Relaxed structures: Fm-3m Cu(100) on Fd-3m Gd2Ti2O7(100)

8 cells of Cu(100) on 1 of Gd2Ti2O7(100), with [010] along [011]; the film is strained by +0.4% and +0.4% in the plane and −0.5% along its normal. The learned potential PET-MAD placed the film on the substrate, for up to three pairs of terminations. DFT then relaxed up to 6 Å on each side of the interface, with the rest of the substrate held and the rest of the film rigid, and the same atoms of each slab alone.

The interface (56 Cu, 16 Gd, 56 O and 16 Ti atoms), relaxed in r2SCAN+rVV10:
144
Lattice="7.1646 0 0 0 7.1646 0 0 0 48" pbc="T T F"
O 5.033 5.145 6.946
O 5.03 2.014 6.95
Ti 4.949 3.58 7.855
Gd 5.477 7.16 7.865
O 3.422 3.583 8.982
O 3.854 -0.001 9.196
O 5.863 2.287 9.266
O 5.864 4.877 9.263
O 7.136 7.164 9.693
Gd 3.678 1.801 10.36
Gd 3.675 5.367 10.362
Ti 6.974 1.732 10.541
Ti 6.972 5.425 10.544
O 0.037 3.582 11.319
O 1.577 1.48 11.481
O 1.576 5.686 11.482
O 5.633 1.466 11.727
O 3.62 3.581 11.726
O 5.631 5.698 11.727
O 3.606 7.163 12.239
Ti 1.885 0 12.829
Gd 1.781 3.582 12.851
Gd 5.349 3.583 12.97
Ti 5.394 0 13.072
O 0 0 13.719
O 2.122 1.461 14.187
O 5.043 1.461 14.187
O 0 3.582 14.187
O 2.122 5.704 14.187
O 5.043 5.704 14.187
O 3.582 3.582 14.654
Gd 0 1.791 15.453
Ti 3.582 1.791 15.453
Gd 0 5.373 15.453
Ti 3.582 5.373 15.453
O 3.582 0 16.252
O 0 0 16.72
O 2.122 2.122 16.72
O 5.043 2.122 16.72
O 2.122 5.043 16.72
O 5.043 5.043 16.72
O 0 3.582 17.187
Gd 1.791 0 17.986
Gd 5.373 0 17.986
Ti 1.791 3.582 17.986
Ti 5.373 3.582 17.986
O 3.582 3.582 18.785
O 3.582 0 19.253
O 1.461 2.122 19.253
O 5.704 2.122 19.253
O 1.461 5.043 19.253
O 5.704 5.043 19.253
O 0 0 19.72
Ti 0 1.791 20.519
Gd 3.582 1.791 20.519
Ti 0 5.373 20.519
Gd 3.582 5.373 20.519
O 0 3.582 21.318
O 1.461 1.461 21.786
O 5.704 1.461 21.786
O 3.582 3.582 21.786
O 1.461 5.704 21.786
O 5.704 5.704 21.786
O 3.582 0 22.253
Ti 1.779 0.001 22.918
Gd 1.744 3.584 22.983
Ti 5.443 0.005 23.064
Gd 5.371 3.576 23.122
O 0.014 0.003 23.796
O 2.057 1.474 24.287
O 0.044 3.585 24.288
O 2.053 5.693 24.292
O 5.151 1.522 24.489
O 5.151 5.647 24.488
O 3.589 3.586 24.696
Ti 3.429 1.76 25.431
Ti 3.438 5.411 25.422
Gd 0.085 1.753 25.604
Gd 0.064 5.431 25.584
O 3.618 0.003 26.207
O 0.365 0 26.845
O 2.367 2.237 26.84
O 2.41 4.938 26.861
O 7.085 3.598 27.002
Ti 1.409 3.61 28.046
Gd 2.161 7.13 28.03
O 1.299 2.095 29.123
O 1.223 5.194 29.08
Cu 5.671 0.98 30.636
Cu 0.204 2.787 30.616
Cu 5.593 4.633 30.64
Cu 2.307 4.653 30.633
Cu 0.283 6.307 30.575
Cu 2.187 1.099 30.692
Cu 4.007 2.8 30.654
Cu 3.949 6.481 30.66
Cu 0.325 1.001 32.364
Cu 3.914 1.05 32.415
Cu 5.731 2.821 32.392
Cu 2.123 2.868 32.408
Cu 0.333 4.592 32.377
Cu 3.913 4.622 32.408
Cu 2.115 6.427 32.378
Cu 5.746 6.395 32.384
Cu 2.115 1.046 34.163
Cu 5.709 1.031 34.166
Cu 0.339 2.817 34.165
Cu 3.931 2.831 34.179
Cu 2.12 4.636 34.168
Cu 5.707 4.618 34.171
Cu 0.346 6.403 34.176
Cu 3.932 6.414 34.162
Cu 0.339 1.038 35.93
Cu 3.921 1.038 35.93
Cu 2.13 2.829 35.93
Cu 5.712 2.829 35.93
Cu 0.339 4.62 35.93
Cu 3.921 4.62 35.93
Cu 2.13 6.411 35.93
Cu 5.712 6.411 35.93
Cu 2.13 1.039 37.674
Cu 5.712 1.039 37.674
Cu 0.339 2.83 37.674
Cu 3.921 2.83 37.674
Cu 2.13 4.621 37.674
Cu 5.712 4.621 37.674
Cu 0.339 6.412 37.674
Cu 3.921 6.412 37.674
Cu 0.336 1.037 39.444
Cu 3.918 1.037 39.444
Cu 2.127 2.828 39.444
Cu 5.71 2.828 39.444
Cu 0.336 4.619 39.444
Cu 3.918 4.619 39.444
Cu 2.127 6.411 39.444
Cu 5.71 6.411 39.444
Cu 2.127 1.037 41.152
Cu 5.709 1.037 41.152
Cu 0.336 2.828 41.152
Cu 3.918 2.828 41.152
Cu 2.127 4.619 41.152
Cu 5.709 4.619 41.152
Cu 0.336 6.41 41.152
Cu 3.918 6.41 41.152

The slab of Fd-3m Gd2Ti2O7(100) alone (16 Gd, 56 O and 16 Ti atoms), relaxed in r2SCAN+rVV10:
88
Lattice="7.1646 0 0 0 7.1646 0 0 0 35.84" pbc="T T F"
O 5.03 2.014 6.885
O 5.033 5.145 6.88
Ti 4.949 3.58 7.789
Gd 5.477 7.16 7.799
O 3.422 3.583 8.917
O 3.854 -0.001 9.131
O 5.863 2.287 9.2
O 5.864 4.877 9.198
O 7.136 7.164 9.627
Gd 3.678 1.801 10.294
Gd 3.675 5.367 10.296
Ti 6.974 1.732 10.475
Ti 6.972 5.425 10.478
O 0.037 3.582 11.253
O 1.577 1.48 11.416
O 1.576 5.686 11.416
O 5.633 1.466 11.662
O 3.62 3.581 11.66
O 5.631 5.698 11.662
O 3.606 7.163 12.174
Ti 1.885 0 12.764
Gd 1.781 3.582 12.786
Gd 5.349 3.583 12.905
Ti 5.394 0 13.006
O 0 0 13.653
O 2.122 1.461 14.121
O 5.043 1.461 14.121
O 0 3.582 14.121
O 2.122 5.704 14.121
O 5.043 5.704 14.121
O 3.582 3.582 14.588
Gd 0 1.791 15.388
Ti 3.582 1.791 15.388
Gd 0 5.373 15.388
Ti 3.582 5.373 15.388
O 3.582 0 16.186
O 0 0 16.654
O 2.122 2.122 16.654
O 5.043 2.122 16.654
O 2.122 5.043 16.654
O 5.043 5.043 16.654
O 0 3.582 17.122
Gd 1.791 0 17.921
Gd 5.373 0 17.921
Ti 1.791 3.582 17.921
Ti 5.373 3.582 17.921
O 3.582 3.582 18.72
O 3.582 0 19.187
O 1.461 2.122 19.187
O 5.704 2.122 19.187
O 1.461 5.043 19.187
O 5.704 5.043 19.187
O 0 0 19.655
Ti 0 1.791 20.454
Gd 3.582 1.791 20.454
Ti 0 5.373 20.454
Gd 3.582 5.373 20.454
O 0 3.582 21.253
O 1.461 1.461 21.72
O 5.704 1.461 21.72
O 3.582 3.582 21.72
O 1.461 5.704 21.72
O 5.704 5.704 21.72
O 3.582 0 22.188
Ti 1.803 0 22.846
Gd 1.761 3.582 22.95
Ti 5.452 0.001 23.087
Gd 5.372 3.583 23.058
O 0.023 0 23.676
O 2.054 1.459 24.202
O 0.039 3.582 24.23
O 2.054 5.706 24.202
O 5.139 1.47 24.417
O 5.139 5.695 24.417
O 3.618 3.583 24.63
Ti 3.391 1.74 25.391
Ti 3.391 5.424 25.391
Gd 0.099 1.792 25.603
Gd 0.099 5.372 25.603
O 3.554 0 26.233
O 2.281 2.28 26.675
O 2.281 4.885 26.675
O 0.273 0 26.814
O 7.01 3.582 26.989
Gd 1.952 0 28.124
Ti 1.378 3.582 28.114
O 1.465 2.033 29.027
O 1.465 5.131 29.027

The strained slab of Fm-3m Cu(100) alone (56 Cu atoms), relaxed in r2SCAN+rVV10:
56
Lattice="7.1646 0 0 0 7.1646 0 0 0 24" pbc="T T F"
Cu 2.119 1.056 6.684
Cu 5.702 1.055 6.684
Cu 0.328 2.847 6.683
Cu 3.911 2.847 6.683
Cu 2.12 4.638 6.683
Cu 5.702 4.639 6.683
Cu 0.328 6.429 6.684
Cu 3.911 6.43 6.684
Cu 0.329 1.056 8.419
Cu 3.911 1.056 8.419
Cu 2.12 2.847 8.418
Cu 5.702 2.847 8.418
Cu 0.328 4.638 8.418
Cu 3.911 4.638 8.418
Cu 2.119 6.429 8.418
Cu 5.702 6.43 8.419
Cu 2.12 1.056 10.218
Cu 5.702 1.056 10.218
Cu 0.328 2.847 10.218
Cu 3.911 2.847 10.218
Cu 2.12 4.638 10.218
Cu 5.702 4.638 10.218
Cu 0.329 6.429 10.218
Cu 3.911 6.429 10.218
Cu 0.329 1.056 12.001
Cu 3.912 1.056 12.001
Cu 2.12 2.847 12.001
Cu 5.703 2.847 12.001
Cu 0.329 4.638 12.001
Cu 3.912 4.638 12.001
Cu 2.12 6.429 12.001
Cu 5.703 6.429 12.001
Cu 2.12 1.057 13.745
Cu 5.702 1.057 13.745
Cu 0.329 2.848 13.745
Cu 3.911 2.848 13.745
Cu 2.12 4.639 13.745
Cu 5.702 4.639 13.745
Cu 0.329 6.43 13.745
Cu 3.911 6.43 13.745
Cu 0.327 1.055 15.515
Cu 3.909 1.055 15.515
Cu 2.118 2.846 15.515
Cu 5.7 2.846 15.515
Cu 0.327 4.637 15.515
Cu 3.909 4.637 15.515
Cu 2.118 6.429 15.515
Cu 5.7 6.429 15.515
Cu 2.117 1.054 17.224
Cu 5.7 1.054 17.224
Cu 0.326 2.845 17.224
Cu 3.908 2.845 17.224
Cu 2.117 4.637 17.224
Cu 5.7 4.637 17.224
Cu 0.326 6.428 17.224
Cu 3.908 6.428 17.224

The interface (56 Cu, 16 Gd, 56 O and 16 Ti atoms), relaxed in r2SCAN+rVV10:
144
Lattice="7.1646 0 0 0 7.1646 0 0 0 48" pbc="T T F"
O 5.513 2.291 6.992
Gd 5.752 0.437 8.244
Ti 5.379 3.554 8.246
O 6.356 5.143 8.729
O 3.74 3.996 8.846
O 3.885 0.129 9.146
O 1.278 2.473 9.271
O 5.597 2.273 9.52
O 0.008 0.127 9.876
Gd 3.258 2.054 10.109
Ti 7.054 5.514 10.501
Gd 3.554 5.621 10.506
Ti 0.162 1.99 10.551
O 0 3.735 11.403
O 5.591 5.749 11.535
O 1.519 5.792 11.473
O 1.574 1.573 11.73
O 3.566 3.656 11.661
O 5.838 1.506 11.886
O 3.573 7.155 12.279
Gd 5.361 3.546 12.932
Ti 1.835 0.036 12.996
Ti 5.386 0.123 12.974
Gd 1.836 3.604 12.995
O 0 0 13.761
O 2.122 1.461 14.228
O 5.043 1.461 14.228
O 0 3.582 14.228
O 2.122 5.704 14.228
O 5.043 5.704 14.228
O 3.582 3.582 14.696
Gd 0 1.791 15.495
Ti 3.582 1.791 15.495
Gd 0 5.373 15.495
Ti 3.582 5.373 15.495
O 3.582 0 16.294
O 0 0 16.761
O 2.122 2.122 16.761
O 5.043 2.122 16.761
O 2.122 5.043 16.761
O 5.043 5.043 16.761
O 0 3.582 17.229
Gd 1.791 0 18.028
Gd 5.373 0 18.028
Ti 1.791 3.582 18.028
Ti 5.373 3.582 18.028
O 3.582 3.582 18.827
O 3.582 0 19.294
O 1.461 2.122 19.294
O 5.704 2.122 19.294
O 1.461 5.043 19.294
O 5.704 5.043 19.294
O 0 0 19.762
Ti 0 1.791 20.561
Gd 3.582 1.791 20.561
Ti 0 5.373 20.561
Gd 3.582 5.373 20.561
O 0 3.582 21.36
O 1.461 1.461 21.827
O 5.704 1.461 21.827
O 3.582 3.582 21.827
O 1.461 5.704 21.827
O 5.704 5.704 21.827
O 3.582 0 22.295
Gd 5.408 3.572 23.097
Gd 1.767 3.655 23.121
Ti 1.794 7.056 23.085
Ti 5.408 7.134 23.057
O 7.145 0.002 23.817
O 2.195 5.706 24.244
O 5.114 5.647 24.336
O 2.015 1.461 24.448
O -0.001 3.571 24.443
O 5.109 1.454 24.521
O 3.575 3.499 24.693
Ti 3.47 1.711 25.485
Gd 7.15 1.603 25.57
Ti 3.736 5.242 25.581
Gd 6.898 5.245 25.939
O 3.61 7.129 26.18
O 2.062 4.94 26.695
O 4.9 4.806 26.826
O 0.359 7.134 26.972
O 2.683 2.129 27.189
O 0.111 3.276 27.265
Ti 1.731 3.589 27.882
Gd 2.254 6.94 27.932
O 1.947 4.939 29.209
Cu 6.406 0.423 30.595
Cu 1.066 2.1 30.604
Cu 4.621 2.135 30.606
Cu 2.889 3.914 30.585
Cu 6.376 3.92 30.602
Cu 0.97 5.819 30.635
Cu 4.666 5.814 30.625
Cu 2.862 0.442 30.74
Cu 4.625 3.971 32.339
Cu 1.025 0.373 32.392
Cu 4.651 0.385 32.389
Cu 2.84 2.223 32.397
Cu 6.427 2.184 32.351
Cu 1.034 3.955 32.363
Cu 2.844 5.749 32.389
Cu 6.421 5.749 32.358
Cu 2.839 0.394 34.144
Cu 6.416 0.388 34.162
Cu 1.043 2.175 34.154
Cu 4.64 2.181 34.156
Cu 2.84 3.977 34.16
Cu 6.413 3.968 34.154
Cu 1.043 5.748 34.156
Cu 4.639 5.75 34.16
Cu 1.047 0.386 35.927
Cu 4.63 0.386 35.927
Cu 2.839 2.177 35.927
Cu 6.421 2.177 35.927
Cu 1.047 3.968 35.927
Cu 4.63 3.968 35.927
Cu 2.839 5.759 35.927
Cu 6.421 5.759 35.927
Cu 2.838 0.387 37.671
Cu 6.421 0.387 37.671
Cu 1.047 2.178 37.671
Cu 4.629 2.178 37.671
Cu 2.838 3.969 37.671
Cu 6.421 3.969 37.671
Cu 1.047 5.76 37.671
Cu 4.629 5.76 37.671
Cu 1.045 0.385 39.441
Cu 4.627 0.385 39.441
Cu 2.836 2.176 39.441
Cu 6.418 2.176 39.441
Cu 1.045 3.967 39.441
Cu 4.627 3.967 39.441
Cu 2.836 5.758 39.441
Cu 6.418 5.758 39.441
Cu 2.836 0.384 41.149
Cu 6.418 0.384 41.149
Cu 1.044 2.175 41.149
Cu 4.627 2.175 41.149
Cu 2.836 3.966 41.149
Cu 6.418 3.966 41.149
Cu 1.044 5.758 41.149
Cu 4.627 5.758 41.149

The slab of Fd-3m Gd2Ti2O7(100) alone (16 Gd, 56 O and 16 Ti atoms), relaxed in r2SCAN+rVV10:
88
Lattice="7.1646 0 0 0 7.1646 0 0 0 35.84" pbc="T T F"
O 5.513 2.291 6.885
Gd 5.752 0.437 8.137
Ti 5.379 3.554 8.139
O 6.356 5.143 8.622
O 3.74 3.996 8.74
O 3.885 0.129 9.039
O 1.278 2.473 9.165
O 5.597 2.273 9.413
O 0.008 0.127 9.77
Gd 3.258 2.054 10.003
Ti 0.162 1.99 10.445
Ti 7.054 5.514 10.395
Gd 3.554 5.621 10.4
O 0 3.735 11.296
O 5.591 5.749 11.429
O 1.519 5.792 11.367
O 1.574 1.573 11.624
O 3.566 3.656 11.554
O 5.838 1.506 11.779
O 3.573 7.155 12.172
Gd 5.361 3.546 12.825
Ti 1.835 0.036 12.889
Ti 5.386 0.123 12.868
Gd 1.836 3.604 12.889
O 0 0 13.654
O 2.122 1.461 14.122
O 5.043 1.461 14.122
O 0 3.582 14.122
O 2.122 5.704 14.122
O 5.043 5.704 14.122
O 3.582 3.582 14.589
Gd 0 1.791 15.388
Ti 3.582 1.791 15.388
Gd 0 5.373 15.388
Ti 3.582 5.373 15.388
O 3.582 0 16.187
O 0 0 16.655
O 2.122 2.122 16.655
O 5.043 2.122 16.655
O 2.122 5.043 16.655
O 5.043 5.043 16.655
O 0 3.582 17.122
Gd 1.791 0 17.921
Gd 5.373 0 17.921
Ti 1.791 3.582 17.921
Ti 5.373 3.582 17.921
O 3.582 3.582 18.72
O 3.582 0 19.188
O 1.461 2.122 19.188
O 5.704 2.122 19.188
O 1.461 5.043 19.188
O 5.704 5.043 19.188
O 0 0 19.655
Ti 0 1.791 20.454
Gd 3.582 1.791 20.454
Ti 0 5.373 20.454
Gd 3.582 5.373 20.454
O 0 3.582 21.253
O 1.461 1.461 21.721
O 5.704 1.461 21.721
O 3.582 3.582 21.721
O 1.461 5.704 21.721
O 5.704 5.704 21.721
O 3.582 0 22.188
Gd 1.766 3.636 23.021
Gd 5.415 3.563 22.978
Ti 1.794 7.058 22.975
Ti 5.408 7.136 22.956
O 7.149 0.008 23.686
O 2.237 5.689 24.092
O 5.136 5.619 24.233
O 7.154 3.535 24.342
O 2.011 1.434 24.399
O 5.097 1.402 24.458
O 3.577 3.455 24.573
Ti 3.469 1.677 25.446
Ti 3.726 5.206 25.416
Gd 7.144 1.567 25.489
Gd 6.836 5.16 25.885
O 3.585 7.073 26.079
O 2.018 4.921 26.473
O 4.824 4.751 26.727
O 0.332 7.07 26.896
O 2.776 2.066 27.208
O 0.143 3.223 27.164
Ti 1.802 3.632 27.738
Gd 2.224 6.75 27.797
O 1.971 4.856 29.015
